Relaxed point defects in La3Rh2 (R-3)

Each is one defect in a periodic cell, named by the atoms that it adds and removes. Nearby atoms may have rearranged, and its site needn't be the most stable one. Unless it was free, the lattice is the bulk crystal's, which may come from another functional.

One La vacancy (La35Rh24, net moment 1 μB), relaxed in r2SCAN:
59
Lattice="0 10.3474 5.7217 8.9611 -5.1737 5.7217 8.9611 5.1737 -5.7217" pbc="T T T"
La 8.961 5.174 -2.621
Rh 9.928 2.501 -1.718
Rh 6.163 5.673 -1.718
Rh 10.793 7.347 -1.718
La 6.805 2.479 -1.277
La 12.373 4.653 -1.277
La 7.706 8.389 -1.277
La 8.961 0 0
La 4.481 7.761 0
La 14.859 -0.579 1.134
La 1.031 2.943 1.134
La 10.994 13.157 1.134
La 9.943 3.133 1.236
La 6.703 5.343 1.236
La 10.237 7.044 1.236
La 5.753 -0.682 1.325
La 15.636 5.323 1.325
La 5.494 10.88 1.325
Rh 11.47 0.438 1.584
Rh 7.327 2.056 1.648
Rh 12.478 5.317 1.648
Rh 3.605 5.369 1.584
Rh 7.079 8.148 1.648
Rh 11.808 9.714 1.584
Rh 2.824 0.381 1.679
Rh 16.181 2.255 1.679
Rh 7.879 12.885 1.679
La 13.364 2.582 2.231
La 4.515 2.656 2.231
La 9.004 10.283 2.231
La 8.918 0.064 3.49
La 13.407 7.691 3.49
La 4.558 7.766 3.49
Rh 10.043 -2.538 4.042
Rh 1.742 8.092 4.042
Rh 15.098 9.967 4.042
Rh 6.114 0.633 4.138
Rh 10.844 2.199 4.073
Rh 5.444 5.031 4.073
Rh 14.317 4.978 4.138
Rh 10.596 8.291 4.073
Rh 6.453 9.91 4.138
La 12.428 -0.533 4.396
La 2.286 5.025 4.396
La 12.17 11.029 4.396
La 7.685 3.303 4.486
La 11.219 5.004 4.486
La 7.979 7.214 4.486
La 6.928 -2.81 4.588
La 16.892 7.405 4.588
La 3.064 10.926 4.588
La 4.481 2.587 5.722
La 10.217 1.959 6.998
La 5.549 5.694 6.998
La 11.118 7.868 6.998
Rh 7.13 3 7.44
Rh 11.759 4.674 7.44
Rh 7.995 7.847 7.44
La 8.961 5.174 8.343

One Rh vacancy (La36Rh23, net moment 2.3 μB), relaxed in r2SCAN:
59
Lattice="0 10.3474 5.7217 8.9611 -5.1737 5.7217 8.9611 5.1737 -5.7217" pbc="T T T"
La 8.994 5.198 -2.253
Rh 9.759 2.365 -1.677
Rh 6.149 5.635 -1.613
Rh 10.895 7.386 -1.636
La 6.762 2.566 -1.293
La 7.696 8.437 -1.255
La 12.424 4.674 -1.208
La 8.923 0.025 -0.014
La 4.47 7.738 0.022
La 5.498 10.872 1.212
La 14.641 -0.711 1.275
La 0.974 3.088 1.259
La 9.981 3.107 1.272
La 6.704 5.321 1.279
La 15.624 5.323 1.266
La 10.284 7.084 1.256
La 11.176 13.113 1.261
La 5.699 -0.673 1.427
Rh 7.277 1.979 1.529
Rh 11.518 0.406 1.647
Rh 7.146 8.149 1.603
Rh 11.829 9.836 1.636
Rh 2.529 0.417 1.667
Rh 16.268 1.978 1.689
Rh 12.528 5.326 1.656
Rh 3.589 5.371 1.652
Rh 7.884 12.96 1.658
La 4.473 2.611 2.235
La 9.011 10.344 2.171
La 13.449 2.563 2.269
La 8.931 -0.002 3.457
La 4.536 7.79 3.479
La 13.459 7.786 3.462
Rh 9.829 -2.78 4.037
Rh 6.12 0.535 4.082
Rh 10.865 2.185 4.081
Rh 14.391 5.02 4.081
Rh 5.448 5.061 4.057
Rh 1.656 8.277 4.088
Rh 10.563 8.345 4.081
Rh 15.355 9.927 4.067
La 2.292 5.058 4.435
La 8.02 7.172 4.394
La 16.917 7.182 4.435
La 12.131 11.038 4.438
La 6.746 -2.753 4.48
La 12.396 -0.533 4.461
La 7.724 3.28 4.451
La 11.291 5.023 4.456
La 3.066 11.045 4.489
La 4.524 2.657 5.711
La 17.813 10.289 5.73
La 10.237 1.902 6.992
La 5.508 5.788 6.967
La 11.114 7.911 6.984
Rh 7.958 7.978 7.282
Rh 7.06 3.018 7.352
Rh 11.902 4.571 7.448
La 8.942 5.159 7.969
